Relaxed structures from a DFT study of CH2 adsorbed on bare anatase TiO2(101)

They can include metastable forms and reference structures, such as a clean host or a free molecule. Learned potentials proposed many of the starting structures, and made any amorphous part.

A slab (CH2O96Ti48), relaxed in r2SCAN+rVV10 with the first 36 atoms held:
147
Lattice="11.3252 0 0 0 10.2475 0 0 0 30" pbc="T T F"
O 3.773 1.525 5
O 7.548 1.525 5
O 11.323 1.525 5
O 1.885 6.649 5
O 5.661 6.649 5
O 9.436 6.649 5
O 1.886 3.627 5.66
O 5.661 3.627 5.66
O 9.436 3.627 5.66
O 3.773 8.751 5.66
O 7.548 8.751 5.66
O 11.323 8.751 5.66
Ti 3.774 3.12 5.878
Ti 7.549 3.12 5.878
Ti 11.324 3.12 5.878
Ti 1.886 8.243 5.878
Ti 5.661 8.243 5.878
Ti 9.436 8.243 5.878
Ti 3.773 0.345 6.408
Ti 7.548 0.345 6.408
Ti 11.323 0.345 6.408
O 3.773 5.083 6.402
O 7.548 5.083 6.402
O 11.323 5.083 6.402
Ti 1.885 5.469 6.408
Ti 5.66 5.469 6.408
Ti 9.435 5.469 6.408
O 1.886 10.207 6.402
O 5.661 10.207 6.402
O 9.436 10.207 6.402
O 3.773 2.171 7.378
O 7.549 2.171 7.378
O 11.324 2.171 7.378
O 1.886 7.295 7.378
O 5.661 7.295 7.378
O 9.436 7.295 7.378
O 1.884 5.044 8.448
O 5.662 5.044 8.448
O 9.436 5.043 8.448
O -0.001 10.16 8.453
O 3.773 10.158 8.453
O 7.547 10.16 8.453
Ti 3.773 1.659 9.323
Ti 7.548 1.665 9.324
Ti 11.324 1.665 9.324
Ti 1.889 6.798 9.322
Ti 5.658 6.798 9.322
Ti 9.436 6.795 9.321
O 1.885 2.063 9.374
O 5.662 2.063 9.373
O 9.436 2.067 9.369
O 3.773 7.197 9.367
O 7.548 7.194 9.37
O 11.324 7.194 9.37
O -0.001 3.564 9.934
O 3.773 3.564 9.925
O 7.548 3.564 9.935
Ti 1.888 3.949 9.979
Ti 5.659 3.949 9.979
Ti 9.436 3.949 9.981
O 1.886 8.688 9.954
O 5.661 8.688 9.955
O 9.436 8.686 9.952
Ti 3.773 9.079 10.004
Ti 7.549 9.074 9.993
Ti 11.323 9.074 9.993
O 3.773 0.601 10.843
O 7.558 0.6 10.848
O 11.314 0.6 10.848
O 1.894 5.735 10.844
O 5.653 5.735 10.844
O 9.436 5.733 10.843
O 1.897 3.53 11.939
O 5.65 3.53 11.939
O 9.436 3.528 11.943
O 0.001 8.639 11.973
O 3.773 8.634 11.982
O 7.546 8.639 11.973
Ti 0 0.168 12.823
Ti 3.774 0.162 12.839
Ti 7.547 0.168 12.823
O 1.884 0.563 12.848
O 5.663 0.563 12.848
Ti 1.899 5.316 12.806
Ti 5.648 5.316 12.806
Ti 9.436 5.311 12.805
O 9.436 0.535 12.884
O 0 5.698 12.855
O 3.773 5.694 12.887
O 7.546 5.699 12.855
O 3.773 2.062 13.441
O 7.555 2.062 13.387
O 11.317 2.062 13.387
Ti 1.886 2.456 13.443
Ti 5.661 2.456 13.443
Ti 9.436 2.458 13.454
O 1.892 7.18 13.476
O 5.655 7.18 13.475
O 9.436 7.184 13.454
Ti 0.003 7.579 13.495
Ti 3.774 7.621 13.544
Ti 7.545 7.579 13.495
O 1.876 4.206 14.332
O 5.671 4.206 14.332
O 9.436 4.199 14.335
O 0.03 9.329 14.377
O 7.516 9.329 14.377
O 3.773 9.355 14.361
O 9.436 1.936 15.404
O 1.808 1.951 15.379
O 5.738 1.951 15.379
O 7.559 7.059 15.445
O 11.313 7.059 15.445
O 3.773 7.116 15.529
Ti 1.846 3.751 16.347
Ti 5.702 3.751 16.346
O 3.773 4.152 16.329
Ti 9.436 3.742 16.371
O 7.561 4.145 16.361
O 11.311 4.145 16.362
Ti 7.549 8.874 16.416
Ti 11.324 8.874 16.417
O 9.435 9.248 16.401
O 1.899 9.229 16.507
O 5.647 9.229 16.507
Ti 3.774 8.844 16.612
Ti 1.896 0.991 16.867
Ti 5.652 0.991 16.866
Ti 9.436 0.974 16.899
Ti 3.773 5.983 16.907
Ti 7.561 6.099 16.934
Ti 11.311 6.1 16.935
O 3.773 0.631 16.958
O 7.556 0.473 17.127
O 11.315 0.473 17.127
O 1.873 5.572 17.141
O 5.673 5.572 17.141
O 9.436 5.585 17.163
O 1.878 2.579 17.76
O 5.668 2.579 17.759
O 9.435 2.571 17.782
O 7.554 7.684 17.828
O 11.316 7.685 17.828
O 3.775 7.435 18.09
C 3.775 8.66 18.714
H 2.851 8.865 19.254
H 4.699 8.865 19.254
